Relaxed surfaces of BeNi14Ge5 (P4/nmm)

Miller indices refer to the conventional cell with roughly a = 5.0 Å, c = 17.4 Å. A slab's termination, or an adsorbate's site, needn't be the most stable one. Unless it was free, the lattice is the bulk crystal's, which may come from another functional.

A (103) slab (6 Be, 30 Ge and 84 Ni atoms), relaxed in r2SCAN with the first 44 atoms held:
120
Lattice="5.0174 0 0 0 22.987 0 0 0 25.1543" pbc="T T F"
Ni 0 18.064 10.58
Ge 2.509 18.059 10.576
Ni 1.27 20.237 10.782
Ni 3.747 20.237 10.782
Ge 0 22.323 10.951
Be 2.509 22.324 10.952
Ni 1.269 1.414 11.111
Ni 3.749 1.414 11.111
Ni 0 3.586 11.314
Ge 2.509 3.605 11.33
Ni 1.254 5.744 11.524
Ni 3.763 5.744 11.524
Ge 0 7.884 11.718
Ni 2.509 7.902 11.734
Ni 1.24 10.074 11.937
Ni 3.777 10.074 11.937
Be 0 12.151 12.096
Ge 2.509 12.152 12.097
Ni 1.239 14.239 12.266
Ni 3.779 14.239 12.266
Ge 0 16.416 12.472
Ni 2.509 16.411 12.468
Ni 1.27 18.573 12.702
Ni 3.747 18.573 12.702
Ni 0 20.674 12.841
Ge 2.509 20.68 12.847
Ni 1.269 22.778 12.985
Ni 3.749 22.778 12.985
Ni 2.509 1.945 13.211
Ge 0 1.962 13.226
Ni 1.254 4.101 13.42
Ni 3.763 4.101 13.42
Ge 2.509 6.241 13.614
Ni 0 6.258 13.629
Ni 1.24 8.412 13.855
Ni 3.777 8.412 13.855
Ge 0 10.51 13.993
Ni 2.509 10.516 13.998
Ni 1.239 12.616 14.138
Ni 3.779 12.616 14.138
Ni 0 14.778 14.372
Ge 2.509 14.773 14.368
Ni 1.27 16.951 14.574
Ni 3.747 16.951 14.574
Ge 0 3.015 6.914
Ni 1.271 1.098 7.06
Ni 3.746 1.098 7.06
Be 2.509 2.972 7.253
Ni 1.267 4.913 7.414
Ni 3.75 4.913 7.414
Ge 2.509 7.043 7.433
Ni 0 7.023 7.563
Ni 1.262 9.136 7.803
Ni 3.755 9.136 7.803
Ge 0 11.262 7.843
Ni 2.509 11.267 8.007
Ni 1.231 13.433 8.176
Ni 3.787 13.433 8.176
Ge 2.509 15.474 8.159
Be 0 15.512 8.373
Ni 1.25 17.509 8.526
Ni 3.767 17.509 8.526
Ge 0 19.665 8.59
Ni 2.509 19.677 8.732
Ni 1.261 21.836 8.916
Ni 3.757 21.836 8.916
Ge 2.509 0.935 9.012
Ni 0 0.958 9.074
Ni 1.255 3.085 9.19
Ni 3.762 3.085 9.19
Ge 0 5.248 9.453
Ni 2.509 5.243 9.462
Ni 1.257 7.399 9.621
Ni 3.761 7.399 9.621
Ge 2.509 9.553 9.834
Ni 0 9.564 9.858
Ni 1.235 11.718 10.076
Ni 3.782 11.718 10.076
Ge 0 13.816 10.191
Ni 2.509 13.822 10.201
Ni 1.243 15.905 10.362
Ni 3.775 15.905 10.362
Ge 0 19.015 14.732
Be 2.509 18.974 14.756
Ni 1.268 21.107 14.896
Ni 3.75 21.107 14.896
Ni 0 0.287 15.084
Ge 2.509 0.303 15.108
Ni 1.257 2.449 15.313
Ni 3.761 2.449 15.313
Ge 0 4.59 15.511
Ni 2.509 4.603 15.495
Ni 1.24 6.781 15.757
Ni 3.778 6.781 15.757
Be 0 8.77 15.865
Ge 2.509 8.832 15.859
Ni 1.23 10.936 16.018
Ni 3.788 10.936 16.018
Ni 2.509 13.043 16.398
Ge 0 13.212 16.408
Ni 1.283 15.242 16.404
Ni 3.735 15.242 16.404
Ni 0 17.333 16.621
Ni 1.28 19.43 16.691
Ni 3.737 19.43 16.691
Ge 2.509 17.317 16.838
Ni 2.509 21.592 16.944
Ni 1.261 0.754 17.139
Ni 3.756 0.754 17.139
Ge 0 21.618 17.08
Ni 0 2.879 17.368
Ge 2.509 2.868 17.502
Ni 1.25 4.987 17.552
Ni 3.767 4.987 17.552
Ni 2.509 7.071 17.812
Ni 1.212 9.132 17.795
Ni 3.805 9.132 17.795
Ge 0 7.004 18.009
Ni 0 11.315 18.004
Ge 2.509 11.164 18.101

A (103) slab (6 Be, 30 Ge and 84 Ni atoms), relaxed in r2SCAN with the first 44 atoms held:
120
Lattice="5.0174 0 0 0 22.987 0 0 0 25.1306" pbc="T T F"
Ni 1.269 22.778 10.556
Ni 3.749 22.778 10.556
Ni 2.509 1.945 10.782
Ge 0 1.962 10.797
Ni 1.254 4.101 10.991
Ni 3.763 4.101 10.991
Ge 2.509 6.241 11.185
Ni 0 6.258 11.2
Ni 1.24 8.412 11.426
Ni 3.777 8.412 11.426
Ge 0 10.51 11.564
Ni 2.509 10.516 11.569
Ni 1.239 12.616 11.709
Ni 3.779 12.616 11.709
Ni 0 14.778 11.943
Ge 2.509 14.773 11.939
Ni 1.27 16.951 12.145
Ni 3.747 16.951 12.145
Ge 0 19.037 12.314
Be 2.509 19.039 12.315
Ni 1.269 21.116 12.474
Ni 3.749 21.116 12.474
Ni 0 0.3 12.677
Ge 2.509 0.319 12.693
Ni 1.254 2.459 12.887
Ni 3.763 2.459 12.887
Ge 0 4.598 13.081
Ni 2.509 4.617 13.097
Ni 1.24 6.788 13.3
Ni 3.777 6.788 13.3
Be 0 8.866 13.459
Ge 2.509 8.867 13.46
Ni 1.239 10.953 13.629
Ni 3.779 10.953 13.629
Ge 0 13.131 13.835
Ni 2.509 13.126 13.831
Ni 1.27 15.288 14.065
Ni 3.747 15.288 14.065
Ni 0 17.389 14.205
Ge 2.509 17.395 14.21
Ni 1.269 19.492 14.349
Ni 3.749 19.492 14.349
Ni 2.509 21.646 14.574
Ge 0 21.663 14.589
Ge 0 5.497 7.062
Ni 2.509 5.35 7.162
Ni 1.256 7.526 7.29
Ni 3.761 7.526 7.29
Ge 2.509 9.663 7.339
Ni 0 9.642 7.464
Ge 0 13.944 7.566
Ni 1.221 11.806 7.72
Ni 3.796 11.806 7.72
Ni 2.509 13.9 7.757
Ni 1.247 16.01 8.013
Ni 3.771 16.01 8.013
Ge 2.509 18.138 8.049
Ni 0 18.144 8.216
Ni 1.281 20.311 8.387
Ni 3.737 20.311 8.387
Ge 0 22.345 8.369
Be 2.509 22.398 8.587
Ni 1.24 1.406 8.738
Ni 3.778 1.406 8.738
Ge 2.509 3.493 8.788
Ni 0 3.636 8.758
Ni 1.258 5.755 9.139
Ni 3.759 5.755 9.139
Ge 0 7.918 9.313
Ni 2.509 7.932 9.339
Ni 1.242 10.103 9.516
Ni 3.776 10.103 9.516
Be 0 12.232 9.659
Ge 2.509 12.194 9.674
Ni 1.238 14.245 9.808
Ni 3.78 14.245 9.808
Ge 0 16.433 10.046
Ni 2.509 16.428 10.067
Ni 1.275 18.591 10.286
Ni 3.743 18.591 10.286
Ni 0 20.694 10.409
Ge 2.509 20.692 10.406
Ni 1.251 0.824 14.787
Ni 3.766 0.824 14.787
Ni 0 2.97 14.989
Ge 2.509 2.96 14.982
Ni 1.244 5.12 15.2
Ni 3.774 5.12 15.2
Ge 0 7.202 15.372
Ni 2.509 7.201 15.356
Ni 1.234 9.303 15.479
Ni 3.783 9.303 15.479
Ni 0 11.461 15.699
Ge 2.509 11.475 15.723
Ni 1.258 13.652 15.968
Ni 3.759 13.652 15.968
Be 2.509 15.654 16.034
Ge 0 15.808 16.04
Ni 1.294 17.874 16.306
Ni 3.724 17.874 16.306
Ni 0 20.025 16.412
Ge 2.509 20.044 16.577
Ni 1.248 22.172 16.628
Ni 3.769 22.172 16.628
Ni 2.509 1.343 16.842
Ge 0 1.314 16.978
Ni 1.246 3.494 17.036
Ni 3.771 3.494 17.036
Be 0 5.483 17.186
Ge 2.509 5.508 17.405
Ni 1.231 7.545 17.383
Ni 3.786 7.545 17.383
Ni 2.509 9.69 17.545
Ge 0 9.694 17.717
Ni 1.263 11.8 17.759
Ni 3.755 11.8 17.759
Ni 1.324 15.886 17.881
Ni 3.694 15.886 17.881
Ni 0 13.869 18.028
Ge 2.509 13.817 18.194

A (102) slab (6 Be, 30 Ge and 84 Ni atoms), relaxed in r2SCAN with the first 44 atoms held:
120
Lattice="5.0174 0 0 0 20.0632 0 0 0 26.8127" pbc="T T F"
Ge 0 6.523 11.121
Ni 2.509 6.544 11.133
Ni 1.254 4.385 11.335
Ni 3.763 4.385 11.335
Ni 0 2.226 11.536
Ge 2.509 2.248 11.549
Ni 1.269 0.056 11.748
Ni 3.749 0.056 11.748
Ge 0 18.047 11.983
Be 2.509 18.049 11.984
Ni 1.27 15.967 12.212
Ni 3.747 15.967 12.212
Ni 0 13.795 12.424
Ge 2.509 13.79 12.421
Ni 1.239 11.628 12.603
Ni 3.779 11.628 12.603
Ge 0 9.532 12.859
Ni 2.509 9.539 12.863
Ni 1.24 7.446 13.119
Ni 3.777 7.446 13.119
Ni 0 5.288 13.305
Ge 2.509 5.268 13.293
Ni 1.254 3.131 13.507
Ni 3.763 3.131 13.507
Ge 0 0.993 13.721
Ni 2.509 0.973 13.71
Ni 1.269 18.879 13.895
Ni 3.749 18.879 13.895
Ni 0 16.786 14.151
Ge 2.509 16.793 14.155
Ni 1.27 14.697 14.411
Ni 3.747 14.697 14.411
Ge 0 12.535 14.593
Ni 2.509 12.529 14.59
Ni 1.239 10.357 14.802
Ni 3.779 10.357 14.802
Be 0 8.275 15.03
Ge 2.509 8.277 15.031
Ni 1.24 6.205 15.266
Ni 3.777 6.205 15.266
Ge 0 4.013 15.466
Ni 2.509 4.035 15.478
Ni 1.254 1.876 15.679
Ni 3.763 1.876 15.679
Ge 2.509 4.578 7.136
Ni 1.258 6.684 7.153
Ni 3.759 6.684 7.153
Ni 0 4.611 7.292
Ge 0 0.437 7.49
Ni 1.254 2.483 7.464
Ni 3.763 2.483 7.464
Be 2.509 0.521 7.686
Ni 1.279 18.514 7.895
Ni 3.738 18.514 7.895
Ge 2.509 16.332 7.968
Ni 0 16.366 8.14
Ge 0 12.144 8.279
Ni 1.248 14.24 8.331
Ni 3.769 14.24 8.331
Ni 2.509 12.126 8.482
Ge 2.509 7.95 8.801
Ni 1.211 10.078 8.845
Ni 3.806 10.078 8.845
Ni 0 7.856 8.921
Ni 1.263 5.628 9.212
Ni 3.755 5.628 9.212
Ge 0 3.468 9.392
Ni 2.509 3.456 9.37
Ni 1.265 1.301 9.578
Ni 3.752 1.301 9.578
Ni 0 19.291 9.809
Ge 2.509 19.29 9.795
Ni 1.276 17.206 10.082
Ni 3.742 17.206 10.082
Ge 0 15.041 10.247
Ni 2.509 15.04 10.273
Ni 1.237 12.849 10.429
Ni 3.78 12.849 10.429
Be 0 10.841 10.672
Ge 2.509 10.803 10.691
Ni 1.24 8.702 10.908
Ni 3.777 8.702 10.908
Ni 0 19.772 15.906
Ge 2.509 19.806 15.943
Ni 1.271 17.602 16.085
Ni 3.746 17.602 16.085
Ge 0 15.515 16.327
Be 2.509 15.483 16.355
Ni 1.272 13.476 16.584
Ni 3.745 13.476 16.584
Ni 0 11.287 16.741
Ge 2.509 11.286 16.767
Ni 1.232 9.122 16.93
Ni 3.786 9.122 16.93
Ge 0 7.034 17.219
Ni 2.509 7.038 17.205
Ni 1.247 4.96 17.43
Ni 3.771 4.96 17.43
Ni 0 2.812 17.605
Ge 2.509 2.766 17.625
Ni 1.228 0.579 17.925
Ni 3.79 0.579 17.925
Ni 2.509 18.489 18.027
Ge 0 18.464 18.106
Ni 1.289 16.286 18.167
Ni 3.729 16.286 18.167
Ni 0 14.224 18.528
Ni 1.262 12.105 18.681
Ni 3.756 12.105 18.681
Ge 2.509 14.217 18.729
Ni 2.509 9.975 18.871
Ge 0 10.016 19.045
Ni 1.228 7.829 19.116
Ni 3.79 7.829 19.116
Be 0 5.749 19.326
Ni 1.261 3.809 19.536
Ni 3.757 3.809 19.536
Ge 2.509 5.855 19.523
Ni 2.509 1.656 19.713
Ge 0 1.749 19.762

A (101) slab (6 Be, 30 Ge and 84 Ni atoms), relaxed in r2SCAN with the first 48 atoms held:
120
Lattice="5.0174 0 0 0 18.0835 0 0 0 28.236" pbc="T T F"
Ni 1.269 1.814 11.323
Ni 3.749 1.814 11.323
Ge 0 7.237 11.598
Ni 2.509 7.261 11.605
Ni 1.239 12.549 11.81
Ni 3.779 12.549 11.81
Ni 0 17.927 12.074
Ge 2.509 17.935 12.077
Ni 1.254 5.213 12.32
Ni 3.763 5.213 12.32
Ge 0 10.575 12.562
Ni 2.509 10.583 12.565
Ni 1.27 15.962 12.829
Ni 3.747 15.962 12.829
Ni 0 3.166 13.034
Ge 2.509 3.19 13.041
Ni 1.24 8.613 13.316
Ni 3.777 8.613 13.316
Ge 0 13.907 13.525
Ni 2.509 13.901 13.523
Ni 1.269 1.11 13.761
Ni 3.749 1.11 13.761
Ge 2.509 6.541 14.009
Ni 0 6.563 14.015
Ni 1.239 11.844 14.251
Ni 3.779 11.844 14.251
Ge 0 17.239 14.487
Be 2.509 17.241 14.487
Ni 1.254 4.517 14.73
Ni 3.763 4.517 14.73
Be 0 9.877 14.972
Ge 2.509 9.879 14.973
Ni 1.27 15.275 15.209
Ni 3.747 15.275 15.209
Ni 2.509 2.472 15.445
Ge 0 2.494 15.451
Ni 1.24 7.925 15.699
Ni 3.777 7.925 15.699
Ni 0 13.217 15.937
Ge 2.509 13.211 15.935
Ni 1.269 0.422 16.143
Ni 3.749 0.422 16.143
Ge 0 5.845 16.419
Ni 2.509 5.869 16.426
Ni 1.239 11.156 16.631
Ni 3.779 11.156 16.631
Ni 0 16.535 16.895
Ge 2.509 16.543 16.897
Ge 2.509 1.143 7.202
Ni 1.257 13.918 7.165
Ni 3.761 13.918 7.165
Ni 0 1.229 7.262
Ge 0 11.898 7.518
Ni 1.242 6.508 7.691
Ni 3.775 6.508 7.691
Ni 2.509 11.957 7.729
Ni 1.27 17.394 8.072
Ni 3.747 17.394 8.072
Ge 2.509 4.533 8.215
Ni 0 4.497 8.291
Ni 1.217 10.082 8.55
Ni 3.801 10.082 8.55
Ge 0 15.352 8.6
Ni 2.509 15.334 8.696
Ni 1.288 2.477 8.881
Ni 3.73 2.477 8.881
Ge 2.509 8.045 9.042
Ni 0 7.995 9.178
Ni 1.23 13.196 9.432
Ni 3.788 13.196 9.432
Be 2.509 0.548 9.672
Ge 0 0.557 9.67
Ni 1.259 5.923 9.957
Ni 3.759 5.923 9.957
Be 0 11.294 10.132
Ge 2.509 11.28 10.153
Ni 1.268 16.654 10.408
Ni 3.749 16.654 10.408
Ge 0 3.871 10.617
Ni 2.509 3.854 10.608
Ni 1.241 9.301 10.888
Ni 3.776 9.301 10.888
Ni 0 14.606 11.085
Ge 2.509 14.592 11.075
Ni 1.257 3.814 17.151
Ni 3.761 3.814 17.151
Ge 0 9.205 17.432
Ni 2.509 9.196 17.415
Ni 1.268 14.576 17.644
Ni 3.75 14.576 17.644
Ni 0 1.785 17.875
Ge 2.509 1.812 17.885
Ni 1.244 7.225 18.098
Ni 3.773 7.225 18.098
Ni 2.509 12.512 18.302
Ge 0 12.502 18.353
Ni 1.264 17.808 18.536
Ni 3.753 17.808 18.536
Ni 0 5.19 18.787
Ge 2.509 5.154 18.812
Ni 1.262 10.395 19.184
Ni 3.756 10.395 19.184
Ge 0 15.809 19.387
Be 2.509 15.795 19.384
Ni 1.231 3.12 19.624
Ni 3.786 3.12 19.624
Be 0 8.423 19.777
Ge 2.509 8.495 19.91
Ni 1.26 13.91 19.994
Ni 3.758 13.91 19.994
Ni 2.509 1.082 20.206
Ge 0 1.09 20.307
Ni 1.254 6.584 20.441
Ni 3.764 6.584 20.441
Ni 0 11.89 20.643
Ge 2.509 11.965 20.667
Ni 1.293 17.133 20.801
Ni 3.725 17.133 20.801
Ge 0 4.639 21.148
Ni 2.509 4.568 21.12

A (001) slab (2 Be, 10 Ge and 28 Ni atoms), relaxed in r2SCAN with the first 16 atoms held:
40
Lattice="5.0174 0 0 0 5.0174 0 0 0 29.5791" pbc="T T F"
Ni 1.24 1.269 12.141
Ni 3.777 1.269 12.141
Ni 1.24 3.749 12.141
Ni 3.777 3.749 12.141
Ge 0 0 13.939
Ni 2.509 0 13.915
Ni 0 2.509 13.916
Ge 2.509 2.509 13.939
Ni 1.254 1.254 15.683
Ni 3.763 1.254 15.683
Ni 1.254 3.763 15.683
Ni 3.763 3.763 15.683
Ge 0 0 17.427
Ge 2.509 2.509 17.427
Ni 2.509 0 17.45
Ni 0 2.509 17.452
Ge 0 0 6.985
Ni 2.509 0 7.021
Ni 0 2.509 7.013
Ge 2.509 2.509 6.985
Ni 1.241 1.268 8.769
Ni 3.777 1.268 8.769
Ni 1.241 3.749 8.769
Ni 3.777 3.749 8.769
Ge 0 0 10.457
Ni 2.509 0 10.468
Be 0 2.509 10.476
Ge 2.509 2.509 10.457
Ni 1.268 1.24 19.221
Ni 3.749 1.24 19.221
Ni 1.268 3.777 19.221
Ni 3.749 3.777 19.221
Ge 0 0 20.916
Be 2.509 0 20.882
Ni 0 2.509 20.896
Ge 2.509 2.509 20.916
Ni 1.294 1.214 22.467
Ni 3.723 1.214 22.467
Ni 1.294 3.803 22.467
Ni 3.723 3.803 22.467
